Relaxed crystal structures

TiMo2N4 (Pnnm), relaxed in r2SCAN:
{"group": "Pnnm", "cell": {"a": 10.183, "b": 4.97, "c": 2.897}, "sites": [["Ti", "2a", 0, 0, 0], ["Mo", "4g", 0.2419, 0.3535, 0], ["N", "4g", 0.133, 0.6982, 0], ["N", "4g", 0.3815, 0.6722, 0]]}

Th2TiWN6 (Fm-3m), relaxed in r2SCAN:
{"group": "Fm-3m", "cell": {"a": 7.915}, "sites": [["Th", "8c", 0.25, 0.25, 0.25], ["Ti", "4a", 0, 0, 0], ["W", "4b", 0.5, 0.5, 0.5], ["N", "24e", 0.2508, 0, 0]]}

Th2TiWN6 (R3), no spin, relaxed in r2SCAN:
{"group": "R3", "cell": {"a": 5.646, "c": 13.753}, "sites": [["Th", "3a", 0, 0, 0.27], ["Th", "3a", 0, 0, 0.7659], ["Ti", "3a", 0, 0, 0.0119], ["W", "3a", 0, 0, 0.5117], ["N", "9b", 0.5727, 0.0002, 0.2432], ["N", "9b", 0.4272, 0.0098, 0.7429]]}

Ti2SiN4 (Fd-3m), relaxed in r2SCAN:
{"group": "Fd-3m", "origin": 2, "cell": {"a": 8.223}, "sites": [["Si", "8a", 0.125, 0.125, 0.125], ["Ti", "16d", 0.5, 0.5, 0.5], ["N", "32e", 0.2503, 0.2503, 0.2503]]}

Al3TiO5N (P1), relaxed in r2SCAN:
{"group": "P1", "cell": {"a": 5.252, "b": 5.22, "c": 5.287, "alpha": 54.94, "beta": 54.9, "gamma": 55.34}, "sites": [["Ti", "1a", 0.355, 0.355, 0.355], ["Al", "1a", 0.1499, 0.168, 0.1179], ["Al", "1a", 0.6324, 0.6623, 0.6238], ["Al", "1a", 0.8442, 0.8669, 0.8242], ["O", "1a", 0.5547, 0.9486, 0.2234], ["O", "1a", 0.9316, 0.2689, 0.5279], ["O", "1a", 0.2395, 0.5735, 0.9055], ["N", "1a", 0.4428, 0.0634, 0.7267], ["O", "1a", 0.0499, 0.7725, 0.4166], ["O", "1a", 0.7579, 0.4499, 0.0232]]}

TiMo2N4 (Cm), relaxed in r2SCAN:
{"group": "Cm", "cell": {"a": 10.424, "b": 2.904, "c": 4.909, "beta": 97.6}, "sites": [["Ti", "2a", 0, 0, 0], ["Mo", "2a", 0.2607, 0, 0.0888], ["Mo", "2a", 0.7582, 0, 0.5882], ["N", "2a", 0.1397, 0, 0.7282], ["N", "2a", 0.6316, 0, 0.2051], ["N", "2a", 0.3866, 0, 0.7938], ["N", "2a", 0.8795, 0, 0.2841]]}

TiGeO4 (P2/c), relaxed in r2SCAN:
{"group": "P2/c", "cell": {"a": 4.853, "b": 4.783, "c": 5.355, "beta": 103.77}, "sites": [["Ti", "2e", 0, 0.1811, 0.25], ["Ge", "2f", 0.5, 0.6745, 0.25], ["O", "4g", 0.242, 0.0465, 0.6055], ["O", "4g", 0.2592, 0.4797, 0.3949]]}

TiGeO4 (Cmcm), relaxed in r2SCAN:
{"group": "Cmcm", "cell": {"a": 5.456, "b": 8.234, "c": 6.198}, "sites": [["Ti", "4a", 0, 0, 0], ["Ge", "4c", 0, 0.3481, 0.25], ["O", "8f", 0, 0.2251, 0.0251], ["O", "8g", 0.259, 0.4807, 0.25]]}
